Relaxed surfaces of Sc2Zr2GeS8 (C2/m)

Miller indices refer to the conventional cell with roughly a = 12.8 Å, b = 7.4 Å, c = 7.6 Å, beta = 124.2°. A slab's termination, or an adsorbate's site, needn't be the most stable one. Unless it was free, the lattice is the bulk crystal's, which may come from another functional.

A (001) slab (4 Ge, 32 S, 8 Sc and 8 Zr atoms), relaxed in r2SCAN:
52
Lattice="7.3837 0 0 -0.0096 12.7834 0 0 0 27.5418" pbc="T T F"
Ge 0.04 4.277 7.899
S 0.074 0.009 9.134
S 3.779 0.055 9.146
S 1.882 3.2 9.094
S 5.664 3.187 9.11
S 0.08 6.312 9.166
S 3.744 6.32 9.211
S 1.85 9.492 9.206
S 5.669 9.491 9.172
Zr 5.557 11.676 10.44
Zr 3.744 8.537 10.511
Sc 1.94 11.678 10.507
Zr 0.097 2.042 10.646
Sc 3.766 2.027 10.676
Zr 1.963 5.286 10.706
Sc 5.592 5.29 10.665
Sc 0.08 8.55 10.709
S 1.912 1.018 12.04
S 0.084 4.194 12.025
S 3.788 10.627 11.953
S 5.643 0.986 12.058
S 3.763 4.2 12.076
S 1.976 7.405 12.129
S 5.564 7.423 12.106
S 0.05 10.692 12.056
Ge 3.883 6.546 13.763
Ge 0.001 12.51 13.779
S 5.704 11.633 15.435
S 1.908 11.651 15.412
S 0.13 2.072 15.465
S 3.81 2.078 15.516
S 1.982 5.254 15.502
S 5.635 5.286 15.484
S 3.834 8.364 15.486
S 0.097 8.429 15.589
Zr 1.931 0.987 16.836
Sc 3.805 10.506 16.832
Sc 5.685 0.983 16.877
Sc 0.128 4.245 16.866
Zr 3.797 4.23 16.896
Sc 1.944 7.378 17.035
Zr 0.14 10.519 17.031
Zr 5.711 7.38 17.102
S 2.035 9.564 18.336
S 0.14 12.736 18.331
S 2.011 3.073 18.448
S 5.614 3.086 18.432
S 0.115 6.218 18.396
S 3.82 6.263 18.408
S 5.599 9.565 18.369
S 3.804 12.744 18.376
Ge 3.853 1.995 19.643

A (22-1) slab (8 Ge, 64 S, 16 Sc and 16 Zr atoms), relaxed in r2SCAN:
104
Lattice="13.2212 0 0 3.9679 14.2244 0 0 0 27.5894" pbc="T T F"
S 7.92 1.542 7.596
Ge 3.921 2.702 7.765
S 10.193 8.583 7.758
S 3.588 8.537 8.009
S 1.895 1.51 8.133
S 4.86 12.07 8.197
S 2.948 4.813 8.276
S 9.68 4.904 8.259
S 11.728 12.018 8.293
Sc 7.613 3.546 8.999
Sc 9.626 10.605 9.041
Zr 10.712 14.216 9.024
Zr 8.718 7.21 9.058
Sc 2.101 7.121 9.241
Zr 3.281 10.588 9.283
Sc 4.126 14.087 9.251
Zr 1.158 3.518 9.437
S 6.597 5.808 9.642
S 8.607 12.924 9.626
S 5.412 2.241 9.762
S 7.543 9.324 9.795
S 12.2 2.208 9.933
S 13.171 5.713 9.871
S 15.197 12.795 9.889
S 14.157 9.372 9.978
Ge 10.733 4.591 10.337
Ge 12.832 11.698 10.388
S 8.534 3.289 11.284
S 9.646 6.834 11.315
S 10.572 10.415 11.337
S 11.621 14.003 11.287
S 2.944 6.842 11.549
S 4 10.323 11.612
S 4.951 13.954 11.572
S 1.985 3.236 11.656
Zr 7.447 5.527 12.042
Sc 6.444 1.992 12.101
Sc 8.479 9.098 12.08
Zr 9.464 12.622 12.066
Zr 15.044 9.081 12.318
Sc 16.103 12.571 12.331
Zr 13.002 1.931 12.357
Sc 14.078 5.514 12.361
S 4.474 0.56 12.935
S 6.443 7.688 12.924
S 7.448 11.347 12.925
S 5.464 4.233 12.955
S 11.126 0.547 13.243
S 12.143 4.107 13.22
S 13.111 7.688 13.239
S 14.131 11.233 13.181
Ge 4.251 6.513 13.795
Ge 6.214 13.499 13.794
S 8.593 5.241 14.347
S 7.576 1.681 14.37
S 9.556 8.78 14.409
S 10.576 12.325 14.35
S 1.034 1.555 14.634
S 2.024 5.228 14.654
S 3.017 8.666 14.665
S 4.022 12.325 14.666
Sc 5.641 0.275 15.228
Zr 6.717 3.857 15.232
Sc 7.584 7.442 15.259
Zr 8.643 10.931 15.271
Zr 12.272 0.261 15.547
Sc 13.275 3.796 15.488
Zr 14.223 7.391 15.524
Sc 15.208 10.914 15.51
S 4.512 2.553 15.933
S 5.514 6.059 16.018
S 6.466 9.689 15.977
S 7.522 13.17 16.041
S 11.185 2.499 16.306
S 12.066 6.01 16.302
S 13.115 9.597 16.252
S 14.041 13.178 16.274
Ge 10.854 8.315 17.202
Ge 8.986 1.198 17.253
S 9.53 10.64 17.611
S 6.548 0.075 17.718
S 7.519 3.58 17.657
S 8.49 7.217 17.7
S 1.086 3.547 17.828
S 16.144 10.689 17.794
S 17.09 14.204 17.948
S 15.08 7.088 17.964
Zr 5.34 2.27 18.152
Sc 6.34 5.925 18.339
Zr 7.185 9.425 18.306
Sc 8.364 12.891 18.348
Sc 14.061 9.408 18.549
Zr 14.969 12.803 18.531
Sc 12.106 2.242 18.59
Zr 12.975 5.796 18.565
S 10.039 0.884 19.33
S 3.55 0.975 19.313
S 11.959 7.995 19.296
S 5.606 7.943 19.393
S 4.603 4.278 19.457
S 6.878 11.476 19.581
Ge 2.577 3.086 19.825
S 13.494 11.429 19.832
S 11.799 4.246 19.994

A (100) slab (2 Ge, 16 S, 4 Sc and 4 Zr atoms), relaxed in r2SCAN with the first 13 atoms held:
26
Lattice="7.3789 0 0 0 7.5387 0 0 0 23.1577" pbc="T T F"
S 3.689 3.948 10.21
S 0 4.008 10.164
S 0 0.04 10.291
Zr 1.845 5.764 10.251
Zr 5.534 5.764 10.251
S 3.689 7.519 10.337
S 1.847 5.729 12.82
S 5.532 5.729 12.82
Sc 0 0 12.911
Sc 3.689 0 12.911
Ge 3.689 3.769 12.911
S 1.847 1.809 13.001
S 5.532 1.809 13.001
S 1.737 2.29 7.139
S 5.642 2.29 7.139
Ge 0 0.75 7.535
Sc 0 4.034 7.702
S 1.923 5.691 7.703
S 5.456 5.691 7.703
Sc 3.689 3.845 7.757
S 3.689 3.569 15.441
S 0 7.516 15.385
Zr 1.818 1.814 15.453
Zr 5.561 1.814 15.453
S 3.689 0.112 15.673
S 0 3.184 16.409

A (11-2) slab (4 Ge, 32 S, 8 Sc and 8 Zr atoms), relaxed in r2SCAN with the first 17 atoms held:
52
Lattice="7.3837 0 0 -3.6149 12.3958 0 0 0 27.7756" pbc="T T F"
S 3.779 5.767 12.128
S 0.06 5.773 12.174
S -1.724 12.083 12.333
S 2.002 12.114 12.352
Zr 0.067 1.369 13.071
Sc 3.759 1.369 13.071
S 1.901 3.02 13.789
S 5.627 3.051 13.809
S 0.124 9.366 14.013
S 3.844 9.36 13.967
Ge 0.103 4.81 14.687
Zr -1.704 11.008 14.687
Sc 1.988 11.008 14.687
S 0.082 0.254 15.362
S 3.747 0.26 15.408
S -1.695 6.6 15.586
S 1.963 6.569 15.566
S 3.737 8.053 7.523
S 0.098 7.895 7.61
S 0.101 11.251 8.113
Sc -1.72 9.592 8.299
Zr 1.864 9.62 8.357
Ge 3.717 3.584 8.561
S 3.763 11.21 8.984
S 1.977 5.171 9.079
S 5.546 5.157 9.054
Sc 0.066 6.941 9.843
Zr 3.788 6.881 9.841
S -1.781 8.508 10.572
S 1.923 8.555 10.607
S 3.766 2.48 10.673
S 0.047 2.516 10.75
Ge 3.786 10.493 11.315
Sc 1.899 4.126 11.496
Zr 5.656 4.139 11.51
Zr 0.148 8.298 16.311
Sc 3.829 8.277 16.289
S 0.157 3.927 17.047
S -1.707 9.929 16.987
S 1.99 9.892 16.975
S 3.81 3.929 17.103
Zr 2.003 5.633 18.016
Sc 5.674 5.574 17.961
Ge 0.17 12.059 18.033
S 0.14 7.185 18.633
S 3.83 7.183 18.598
S 5.567 0.982 18.907
S 2.109 0.984 19.117
Sc 0.129 2.662 19.14
Zr 3.859 2.833 19.228
S 1.925 4.226 20.124
S 5.75 4.174 20.146

A (11-1) slab (2 Ge, 16 S, 4 Sc and 4 Zr atoms), relaxed in r2SCAN with the first 13 atoms held:
26
Lattice="7.3837 0 0 0.0721 7.6041 0 0 0 23.0459" pbc="T T F"
S 3.684 3.605 10.139
S 7.404 3.58 10.099
S 0.012 0.01 10.236
Zr 1.848 1.808 10.187
Sc 5.54 1.808 10.187
S 3.677 0.035 10.275
Sc 0 0 12.823
Zr 3.692 0 12.823
S 1.868 1.836 12.775
S 5.526 1.8 12.771
Ge 3.728 3.802 12.823
S 1.93 5.804 12.874
S 5.588 5.768 12.87
S 1.726 5.368 7.103
S 5.647 5.441 7.265
S 5.493 1.983 7.523
S 1.876 1.946 7.583
Ge 7.421 7.033 7.633
Zr 7.36 3.642 7.715
Sc 3.694 3.786 7.737
S 3.757 4.002 15.28
Zr 5.653 5.715 15.348
S 7.426 7.586 15.255
Sc 1.858 5.764 15.37
S 3.781 7.502 15.398
S 7.419 4.338 16.222

A (33-2) slab (6 Ge, 48 S, 12 Sc and 12 Zr atoms), relaxed in r2SCAN with the first 30 atoms held:
78
Lattice="7.3837 0 0 -3.4803 19.9075 0 0 0 27.1594" pbc="T T F"
S 1.901 6.964 11.532
S 5.627 7 11.527
S 0.219 17.142 11.575
S 3.884 17.176 11.606
Zr 0.067 5.242 12.059
Sc 3.759 5.242 12.059
S 0.154 13.216 12.511
S 3.819 13.25 12.543
S 1.891 3.484 12.59
S 5.617 3.52 12.585
Ge 0.031 1.576 13.065
Sc -1.709 11.53 13.065
Zr 1.983 11.53 13.065
S -1.651 19.539 13.546
S 2.075 19.575 13.54
S 0.147 9.809 13.588
S 3.811 9.844 13.619
Sc 0.207 17.817 14.072
Zr 3.899 17.817 14.072
S 0.082 5.883 14.525
S 3.747 5.917 14.556
S -1.661 16.059 14.604
S 2.065 16.095 14.598
Zr 1.911 4.197 15.079
Sc 5.603 4.197 15.079
Ge 3.863 14.151 15.079
S 0.075 2.476 15.601
S 3.739 2.511 15.633
S -1.723 12.206 15.559
S 2.003 12.242 15.554
S 5.535 1.382 7.096
S 1.841 1.451 7.221
S 3.794 7.483 7.983
Sc -0.016 0.18 8.103
Zr 3.695 0.27 8.179
S 0.078 7.932 8.525
S -1.553 18.186 8.57
S 2.043 18.233 8.598
Sc 1.988 6.248 9.12
Zr 5.52 6.289 9.145
S 1.93 13.997 9.092
Ge -0.097 16.206 9.2
S -1.642 14.299 9.4
S 0.053 4.598 9.575
S 3.788 4.53 9.69
Sc 3.807 12.76 10.114
Zr 0.151 12.698 10.158
S -1.702 10.961 10.432
S 0.007 0.726 10.612
S 3.712 0.71 10.614
S 1.976 10.878 10.575
Ge 0.117 8.818 10.688
Sc -1.63 18.866 11.027
Zr 2.081 18.863 10.964
Sc 0.138 10.476 16.05
Zr 3.819 10.535 16.083
S 0.191 18.564 16.529
S 2.013 8.733 16.639
S 5.647 8.669 16.634
S 3.937 18.386 16.691
Zr -1.666 16.609 17.024
Sc 2.036 16.691 17.032
Ge 3.764 7.058 17.437
S 3.886 14.991 17.474
S 1.882 4.7 17.669
S 5.643 4.677 17.739
Sc 0.055 2.888 17.978
Zr 3.778 3.012 17.953
S 0.168 15.742 18.339
S 0.106 11.197 18.43
S 3.851 11.135 18.591
S 5.491 1.356 18.799
Ge 0.232 19.65 18.822
S 2.024 1.453 18.922
Zr -1.621 9.443 18.996
Sc 1.906 9.501 19.038
S 3.816 7.831 19.646
S 0.103 8.309 20.232

A (40-1) slab (8 Ge, 64 S, 16 Sc and 16 Zr atoms), relaxed in r2SCAN:
104
Lattice="13.2212 0 0 4.1183 14.1716 0 0 0 27.6364" pbc="T T F"
Ge 4.805 2.443 7.66
S 13.832 3.662 7.671
S 15.778 10.787 7.748
S 7.871 7.269 8.046
S 8.934 10.9 8.045
S 5.742 0.371 8.125
S 6.7 3.696 8.127
S 12.059 0.332 8.336
S 14.11 7.432 8.334
Zr 0.891 1.674 9.11
Zr 1.9 5.202 9.11
Zr 2.978 8.795 9.137
Zr 3.994 12.227 9.137
Sc 8.436 5.312 9.174
Sc 9.366 8.803 9.196
Sc 10.461 12.25 9.172
Sc 7.487 1.668 9.344
S 4.004 6.507 9.598
S 6.084 13.614 9.596
S 3.11 2.944 9.819
S 5.103 10.036 9.863
S 9.634 2.952 9.962
S 10.644 6.544 9.971
S 11.662 10.022 9.971
S 12.737 13.605 9.963
Ge 10.865 0.68 10.422
Ge 12.895 7.785 10.42
S 13.186 1.983 11.317
S 14.175 5.432 11.319
S 15.225 9.059 11.342
S 16.249 12.533 11.34
S 7.564 5.478 11.54
S 9.634 12.577 11.537
S 6.58 1.929 11.607
S 8.592 9.032 11.597
Sc 2.13 3.224 12.149
Sc 3.061 6.791 12.15
Sc 4.16 10.316 12.154
Sc 5.136 13.878 12.151
Zr 8.677 3.243 12.339
Zr 9.667 6.826 12.293
Zr 10.685 10.313 12.295
Zr 11.769 13.868 12.34
S 3.025 0.997 13.011
S 4.074 4.629 13.009
S 5.087 8.069 13.001
S 6.153 11.712 13.001
S 9.618 1.048 13.204
S 10.624 4.612 13.208
S 11.66 8.137 13.165
S 12.682 11.669 13.205
Ge 6.316 5.919 13.817
Ge 8.343 12.874 13.82
S 13.138 0.009 14.428
S 14.144 3.573 14.432
S 15.198 7.124 14.432
S 16.22 10.656 14.471
S 7.516 3.624 14.626
S 8.506 7.081 14.635
S 9.572 10.723 14.636
S 10.585 14.164 14.627
Zr 1.864 1.378 15.297
Zr 2.891 4.925 15.296
Zr 3.974 8.48 15.342
Zr 4.992 11.966 15.343
Sc 8.411 1.397 15.488
Sc 9.524 4.914 15.485
Sc 10.5 8.476 15.483
Sc 11.599 12.001 15.486
S 3.961 2.692 16.029
S 6.067 9.761 16.04
S 5.025 6.215 16.1
S 7.095 13.314 16.096
S 10.576 2.638 16.319
S 11.632 6.259 16.296
S 12.655 9.734 16.295
S 13.705 13.361 16.318
Ge 12.897 3.941 17.215
Ge 14.985 11.007 17.216
S 0.907 1.669 17.674
S 1.922 5.188 17.673
S 2.997 8.771 17.665
S 4.015 12.249 17.665
S 7.431 1.677 17.817
S 9.556 8.756 17.773
S 8.575 5.179 18.041
S 10.655 12.285 18.039
Sc 3.053 2.953 18.292
Sc 5.293 9.99 18.441
Zr 9.65 2.947 18.526
Sc 4.198 6.542 18.465
Zr 10.665 6.565 18.5
Zr 11.681 9.998 18.5
Sc 6.223 13.481 18.463
Zr 12.759 13.59 18.526
S 11.703 4.289 19.3
S 13.77 11.361 19.302
S 3.841 0.925 19.51
S 4.799 4.25 19.511
S 5.725 7.893 19.591
S 6.788 11.524 19.59
S 12.102 8.006 19.888
S 9.93 0.959 19.965
Ge 5.736 2.178 19.977
